Relaxed structures from a DFT study of Rh on Al's site in Al2O3 (R-3c)

They can include metastable forms and reference structures, such as a clean host or a free molecule. Learned potentials proposed many of the starting structures, and made any amorphous part.

A periodic cell (Al75O114Rh, charge -2, net moment 2 μB), relaxed in HSE06:
190
Lattice="4.7596 10.9917 -4.3321 7.1393 -9.6178 -4.3321 -11.8989 -1.374 -4.3321" pbc="T T T"
Al -0.007 -0.002 -11.088
Al -0.013 -2.744 -10.59
Al -2.377 1.362 -10.59
Al 2.38 1.372 -10.596
O -3.118 -5.397 -9.759
O -0.912 -4.17 -9.819
O -3.101 -2.875 -9.793
O 1.643 -2.857 -9.751
O -0.721 -1.247 -9.793
O -3.321 0 -9.793
O 1.472 -0.001 -9.759
O 6.215 0.005 -9.754
O -0.694 1.296 -9.819
O 4.03 1.266 -9.752
O 1.656 2.849 -9.751
O -3.108 2.853 -9.751
O 4.028 -1.255 -9.749
O -0.928 4.122 -9.749
O -3.129 5.363 -9.74
Al -4.762 -5.496 -8.898
Al 0 -5.491 -8.913
Al 2.38 -1.374 -8.898
Al 7.138 -1.373 -8.911
Al -4.76 2.749 -8.898
Al -0.005 2.746 -8.913
Al 4.755 2.751 -8.908
Al -2.414 6.852 -8.904
Al -2.381 -1.374 -8.825
Al -2.382 -4.142 -8.462
Al -4.778 0.012 -8.462
Al 0.018 0.01 -8.462
Al -4.76 -8.246 -8.425
Al 2.37 -4.115 -8.414
Al 4.76 0.002 -8.425
Al 9.518 0 -8.45
Al -2.382 4.111 -8.414
Al 2.372 4.115 -8.429
Al -4.764 8.25 -8.423
O -1.541 -2.735 -7.774
O -3.98 -1.42 -7.774
O -1.622 0.034 -7.774
O -3.828 -9.621 -7.597
O -6.415 -8.354 -7.594
O -1.652 -8.356 -7.585
O -4.034 -6.769 -7.583
O 0.725 -6.754 -7.581
O -6.221 -5.509 -7.59
O -1.462 -5.514 -7.597
O 3.301 -5.474 -7.562
O -4.035 -4.253 -7.594
O 0.731 -4.239 -7.581
O 5.494 -4.227 -7.58
O -6.418 -2.636 -7.581
O 3.12 -2.632 -7.59
O 7.867 -2.639 -7.595
O 0.94 -1.367 -7.594
O 5.681 -1.377 -7.594
O 10.443 -1.374 -7.608
O -6.426 -0.099 -7.597
O 3.118 -0.108 -7.583
O 7.865 -0.114 -7.608
O -4.047 1.498 -7.594
O 0.746 1.492 -7.597
O 5.486 1.496 -7.597
O 10.246 1.489 -7.608
O 3.302 2.749 -7.585
O 8.058 2.749 -7.595
O -6.226 2.756 -7.583
O -1.455 2.754 -7.581
O -4.042 4.019 -7.59
O 0.726 4.006 -7.581
O 5.484 4.015 -7.58
O -6.409 5.61 -7.594
O -1.67 5.597 -7.562
O 3.107 5.597 -7.583
O -3.847 6.872 -7.58
O -6.409 8.134 -7.595
O -1.664 8.127 -7.572
O -4.026 9.731 -7.58
O 0.903 6.837 -7.516
Al 9.52 -2.741 -6.756
Al 7.143 1.37 -6.756
Al -7.136 -6.876 -6.734
Al -2.385 -6.87 -6.739
Al 2.371 -6.852 -6.724
Al -4.708 -2.719 -6.74
Al -0.053 -2.716 -6.74
Al 4.762 -2.741 -6.734
Al -2.382 1.314 -6.74
Al -7.139 1.379 -6.739
Al 2.382 1.37 -6.739
Al -4.768 5.496 -6.734
Al -0.012 5.48 -6.724
Al 4.754 5.498 -6.739
Al -2.377 9.621 -6.739
Al 2.384 -9.604 -6.264
Al -0.002 -5.482 -6.269
Al 4.765 -5.496 -6.257
Al -7.128 -1.379 -6.269
Al 7.147 -1.365 -6.258
Al -9.523 2.748 -6.264
Al -0.012 2.74 -6.269
Al 4.76 2.75 -6.264
Al -2.384 6.876 -6.257
Al 2.364 6.868 -6.264
Al 7.134 6.865 -6.257
Al -4.768 -5.475 -6.246
Rh -2.381 -1.374 -6.17
Al 2.365 -1.391 -6.246
Al -4.739 2.745 -6.246
O 6.362 0.126 -5.487
O 4.033 -9.728 -5.425
O 1.642 -8.131 -5.401
O 6.414 -8.133 -5.422
O -0.919 -6.871 -5.42
O 3.84 -6.859 -5.405
O -3.111 -5.646 -5.41
O 1.651 -5.618 -5.409
O 6.416 -5.609 -5.417
O -5.589 -4.06 -5.418
O -0.726 -4.02 -5.42
O 4.058 -4.016 -5.408
O 1.549 -2.809 -5.418
O -8.072 -2.743 -5.409
O 6.222 -2.743 -5.419
O -10.244 -1.479 -5.401
O -5.5 -1.484 -5.42
O 4.032 -1.489 -5.417
O -7.872 0.109 -5.42
O 1.684 0.131 -5.41
O -10.44 1.373 -5.42
O -5.716 1.395 -5.41
O -0.917 1.382 -5.42
O 3.843 1.385 -5.419
O -7.881 2.637 -5.419
O 1.649 2.64 -5.42
O -3.103 2.748 -5.418
O 6.403 2.65 -5.427
O -5.488 4.238 -5.417
O -0.721 4.24 -5.409
O 4.027 4.232 -5.42
O -3.312 5.524 -5.408
O 1.46 5.488 -5.401
O 6.211 5.491 -5.417
O -0.74 6.756 -5.405
O 4.026 6.755 -5.422
O 6.417 8.347 -5.405
O 1.648 8.358 -5.425
O 3.835 9.615 -5.425
O -3.482 -2.996 -5.338
O -0.425 -1.516 -5.338
O -3.235 0.391 -5.338
Al 4.759 -8.243 -4.579
Al -2.374 -4.137 -4.576
Al 2.411 -4.141 -4.572
Al -9.516 0.002 -4.576
Al -4.778 0.002 -4.576
Al 0.009 0.014 -4.576
Al 4.762 -0.002 -4.581
Al 2.378 4.118 -4.576
Al -2.38 4.159 -4.572
Al 4.759 8.243 -4.579
Al 2.375 -6.876 -4.091
Al -4.778 -2.798 -4.088
Al 0.051 -2.738 -4.088
Al 4.769 -2.743 -4.082
Al -7.143 1.383 -4.097
Al -2.415 1.414 -4.088
Al 2.388 1.372 -4.097
Al 0.006 5.496 -4.091
Al 4.756 5.497 -4.093
O -1.646 -2.871 -3.258
O -4.045 -1.262 -3.258
O -6.227 0.006 -3.251
O -1.451 0.012 -3.258
O 0.738 1.267 -3.251
O 3.106 2.86 -3.253
O 3.1 5.378 -3.265
O 3.11 -5.393 -3.248
O 0.932 -4.13 -3.24
O 3.126 -2.87 -3.23
O 0.766 -1.261 -3.184
O 3.306 0.001 -3.249
O -4.051 1.295 -3.184
O -1.651 2.873 -3.24
O 0.919 4.117 -3.248
Al -2.381 -1.374 -2.454
Al 2.399 -1.376 -2.392
Al 0 2.743 -2.407
Al 0.008 -0.011 -1.932

A periodic cell (Al75O114Rh, charge -3, net moment 1 μB), relaxed in HSE06:
190
Lattice="4.7596 10.9917 -4.3321 7.1393 -9.6178 -4.3321 -11.8989 -1.374 -4.3321" pbc="T T T"
Al -0.029 -0.01 -11.092
Al -0.028 -2.735 -10.591
Al -2.384 1.348 -10.589
Al 2.372 1.362 -10.598
O -3.116 -5.4 -9.756
O -0.916 -4.164 -9.809
O -3.108 -2.874 -9.773
O -0.723 -1.248 -9.776
O -3.325 0.001 -9.771
O 1.467 0.001 -9.751
O -0.7 1.296 -9.812
O 4.021 1.269 -9.751
O 1.634 -2.857 -9.742
O 4.017 -1.251 -9.75
O 6.19 0.008 -9.736
O 1.653 2.833 -9.747
O -3.107 2.855 -9.745
O -0.93 4.121 -9.746
O -3.141 5.357 -9.736
Al -4.763 -5.498 -8.906
Al -0.006 -5.485 -8.913
Al 2.372 -1.372 -8.899
Al 7.139 -1.37 -8.896
Al -4.764 2.747 -8.899
Al -0.009 2.742 -8.916
Al 4.757 2.748 -8.91
Al -2.446 6.845 -8.898
Al -2.381 -1.375 -8.758
Al 9.515 0.003 -8.602
Al -2.386 -4.132 -8.464
Al -4.766 0.006 -8.458
Al 0.005 0.003 -8.463
Al -4.767 -8.25 -8.424
Al 2.356 -4.107 -8.406
Al 4.758 0.002 -8.425
Al -2.387 4.112 -8.412
Al 2.37 4.092 -8.428
Al -4.773 8.256 -8.419
O -1.617 -0.008 -7.75
O -1.595 -2.718 -7.739
O -3.945 -1.395 -7.723
O -3.832 -9.626 -7.596
O -1.66 -8.355 -7.588
O -6.417 -8.347 -7.59
O -4.04 -6.776 -7.582
O 0.726 -6.747 -7.582
O -6.231 -5.514 -7.588
O -1.468 -5.513 -7.594
O -4.057 -4.271 -7.62
O 0.715 -4.227 -7.579
O 5.491 -4.211 -7.577
O 7.848 -2.655 -7.558
O -6.415 -2.637 -7.585
O 3.114 -2.63 -7.58
O 0.937 -1.372 -7.592
O 5.669 -1.375 -7.586
O 10.448 -1.372 -7.599
O -6.421 -0.101 -7.59
O 3.114 -0.108 -7.581
O 7.857 -0.118 -7.597
O -4.042 1.517 -7.606
O 0.741 1.492 -7.595
O 5.484 1.497 -7.591
O 10.237 1.496 -7.598
O 3.301 2.739 -7.584
O -6.227 2.761 -7.58
O -1.457 2.753 -7.587
O 8.045 2.775 -7.558
O -4.045 4.03 -7.586
O 0.72 4.006 -7.578
O 5.477 4.015 -7.579
O -6.407 5.608 -7.589
O -1.674 5.595 -7.554
O 3.101 5.569 -7.589
O -3.856 6.873 -7.58
O -6.388 8.131 -7.561
O -1.684 8.122 -7.577
O -4.026 9.735 -7.581
O 3.293 -5.46 -7.547
O 0.908 6.846 -7.526
Al -4.7 -2.725 -6.791
Al -0.112 -2.699 -6.763
Al 9.517 -2.721 -6.759
Al -2.355 1.293 -6.793
Al 7.155 1.361 -6.756
Al -7.141 -6.882 -6.729
Al -2.391 -6.877 -6.741
Al 2.374 -6.86 -6.718
Al 4.761 -2.731 -6.727
Al -7.135 1.384 -6.739
Al 2.378 1.368 -6.739
Al -4.777 5.504 -6.726
Al -0.007 5.494 -6.717
Al 4.739 5.497 -6.735
Al -2.37 9.635 -6.739
Al 0.001 -5.484 -6.274
Al 4.764 -5.492 -6.25
Al -7.129 -1.381 -6.27
Al 7.156 -1.359 -6.258
Al 4.764 2.748 -6.264
Al -9.524 2.756 -6.266
Al -0.009 2.757 -6.272
Al -2.386 6.888 -6.255
Al 7.127 6.864 -6.253
Al 2.425 -9.623 -6.215
Al -4.775 -5.478 -6.249
Al 2.358 -1.396 -6.25
Al -4.723 2.756 -6.244
Al 2.355 6.926 -6.222
Rh -2.524 -1.365 -5.595
O 6.365 0.123 -5.47
O 3.994 -9.667 -5.355
O 1.64 -8.126 -5.402
O 6.418 -8.118 -5.414
O -0.918 -6.878 -5.426
O 3.836 -6.849 -5.4
O -3.115 -5.689 -5.412
O 1.648 -5.617 -5.406
O 6.416 -5.603 -5.417
O -5.631 -4.079 -5.415
O -0.718 -4.025 -5.425
O 4.057 -4.013 -5.403
O -3.509 -3.167 -5.425
O 1.554 -2.807 -5.4
O -8.078 -2.738 -5.409
O 6.211 -2.739 -5.414
O -10.245 -1.477 -5.406
O -5.489 -1.497 -5.428
O -0.425 -1.502 -5.37
O 4.025 -1.486 -5.413
O -7.873 0.11 -5.425
O 1.687 0.133 -5.414
O -3.263 0.532 -5.398
O -10.436 1.377 -5.42
O -5.722 1.406 -5.413
O -0.914 1.409 -5.43
O 3.843 1.384 -5.415
O -7.884 2.641 -5.416
O 1.653 2.646 -5.424
O 6.395 2.647 -5.418
O -3.103 2.825 -5.399
O -5.492 4.243 -5.412
O 4.026 4.227 -5.419
O -0.717 4.253 -5.406
O 1.459 5.492 -5.402
O 6.21 5.487 -5.417
O -3.321 5.551 -5.4
O 4.032 6.744 -5.414
O -0.749 6.759 -5.401
O 1.612 8.3 -5.353
O 6.42 8.347 -5.402
O 3.901 9.62 -5.357
Al 4.752 -8.246 -4.564
Al -2.358 -4.202 -4.575
Al 2.418 -4.15 -4.567
Al -9.521 0.001 -4.58
Al -4.794 0.023 -4.571
Al 0.023 0.043 -4.586
Al 4.762 -0.001 -4.581
Al 2.379 4.125 -4.578
Al -2.376 4.214 -4.564
Al 4.753 8.252 -4.566
Al 2.372 -6.878 -4.084
Al -4.82 -2.845 -4.137
Al 0.096 -2.755 -4.121
Al 4.766 -2.746 -4.08
Al -7.153 1.391 -4.095
Al 2.394 1.38 -4.093
Al -2.417 1.512 -4.128
Al 0.013 5.503 -4.084
Al 4.756 5.503 -4.092
Al -2.407 -1.37 -3.314
O -6.246 0.026 -3.256
O 0.754 1.277 -3.257
O 3.113 2.866 -3.253
O 3.098 5.382 -3.262
O 3.109 -5.391 -3.246
O 0.939 -4.14 -3.24
O -1.583 -2.95 -3.238
O 3.124 -2.866 -3.224
O -4.18 -1.288 -3.202
O 0.75 -1.258 -3.2
O 3.307 0 -3.249
O -1.421 0.116 -3.249
O -4.043 1.287 -3.197
O -1.643 2.906 -3.234
O 0.921 4.116 -3.248
Al 2.382 -1.369 -2.388
Al 0.007 2.736 -2.402
Al -0.039 -0.041 -1.898
